Relaxed structures: P63/mmc VP(10-10) on P-6m2 MoP(10-10)

1 cell of VP(10-10) on 2 of MoP(10-10), with [1-210] along [1-210]; the film is strained by +2.9% and +2.7% in the plane and −2.4% along its normal. The learned potential PET-MAD placed the film on the substrate, for up to three pairs of terminations. DFT then relaxed up to 6 Å on each side of the interface, with the rest of the substrate held and the rest of the film rigid, and the same atoms of each slab alone.

The interface (10 Mo, 20 P and 10 V atoms), relaxed in r2SCAN+rVV10:
40
Lattice="0 3.2292 0 -6.3599 0 0 0 0 40.32" pbc="T T F"
Mo -3.181 3.227 7.283
Mo -0.001 3.227 7.283
P -4.771 1.611 7.986
P -1.591 1.611 7.986
Mo -3.181 1.614 9.891
Mo -0.001 1.614 9.891
P -4.773 0.001 10.816
P -1.593 0.001 10.816
Mo -3.18 0 12.682
Mo 0 0 12.682
P -4.77 1.615 13.614
P -1.59 1.615 13.614
Mo -3.18 1.614 15.477
Mo 0 1.614 15.478
P -4.772 3.229 16.404
P -1.588 3.229 16.404
Mo -3.18 3.228 18.246
Mo 0 3.228 18.24
P -4.806 1.614 19.298
P -1.554 1.614 19.298
P -3.18 3.228 20.752
V -4.732 1.613 21.736
V -1.629 1.613 21.736
P 0 3.228 22.429
P -3.18 1.613 23.459
V -4.786 3.228 24.285
V -1.574 3.228 24.285
P 0 1.613 25.127
P -3.181 3.227 26.049
V -4.77 1.614 26.91
V -1.59 1.614 26.909
P -0.001 3.228 27.77
P -3.18 1.612 28.691
V -4.739 3.227 29.54
V -1.622 3.226 29.538
P 0 1.611 30.314
P -3.179 3.227 31.468
V -4.898 1.612 32.06
V -1.462 1.61 32.059
P 0 3.227 33.067

The strained slab of P63/mmc VP(10-10) alone (10 P and 10 V atoms), relaxed in r2SCAN+rVV10:
20
Lattice="0 3.2292 0 -6.3599 0 0 0 0 25.6" pbc="T T F"
P -3.182 0 6.671
V -4.681 1.614 7.624
V -1.683 1.614 7.625
P -0.002 0 8.28
P -3.182 1.615 9.347
V -4.799 0 10.164
V -1.565 0 10.164
P -0.002 1.615 11.017
P -3.182 0 11.939
V -4.772 1.616 12.8
V -1.591 1.616 12.799
P -0.003 0.001 13.66
P -3.181 1.614 14.58
V -4.74 0 15.43
V -1.623 3.228 15.428
P -0.002 1.613 16.203
P -3.181 3.229 17.358
V -1.463 1.611 17.949
V -4.899 1.614 17.95
P -0.002 3.229 18.957
